Relaxed surfaces of TiSe5BaCs2 (P21)

Miller indices refer to the conventional cell with roughly a = 10.6 Å, b = 6.2 Å, c = 10.2 Å, beta = 120.6°. A slab's termination, or an adsorbate's site, needn't be the most stable one. Unless it was free, the lattice is the bulk crystal's, which may come from another functional.

A (001) slab (4 Ba, 8 Cs, 20 Se and 4 Ti atoms), relaxed in r2SCAN+rVV10:
36
Lattice="6.1732 0 0 0 10.6074 0 0 0 32.2251" pbc="T T F"
Cs 1.457 3.107 8.27
Cs 4.538 7.646 8.395
Se 2.622 10.543 9.327
Se 0.228 10.577 9.33
Se 4.534 4.341 9.882
Se 1.436 6.275 9.98
Ba 4.501 1.54 11.609
Se 1.449 3.099 11.711
Ti 3.215 5.383 11.715
Ti 0.13 5.102 11.762
Se 4.536 7.383 11.838
Ba 1.415 8.938 11.899
Se 4.52 4.165 13.469
Se 1.446 6.185 13.569
Se 3.321 10.509 14.238
Se 5.718 10.533 14.236
Cs 1.447 3.09 15.196
Cs 4.536 7.12 15.328
Cs 1.449 8.614 16.897
Cs 4.534 2.036 17.029
Se 0.234 5.225 17.987
Se 2.631 5.201 17.989
Se 4.533 9.549 18.657
Se 1.434 0.962 18.756
Ba 4.501 6.796 20.326
Se 1.449 8.351 20.387
Ti 3.217 0.024 20.463
Se 4.536 2.027 20.514
Ti 0.128 10.351 20.51
Ba 1.415 3.587 20.616
Se 4.522 9.459 22.245
Se 1.447 0.786 22.343
Se 3.315 5.157 22.895
Se 5.708 5.191 22.899
Cs 1.451 8.088 23.83
Cs 4.544 2.019 23.955
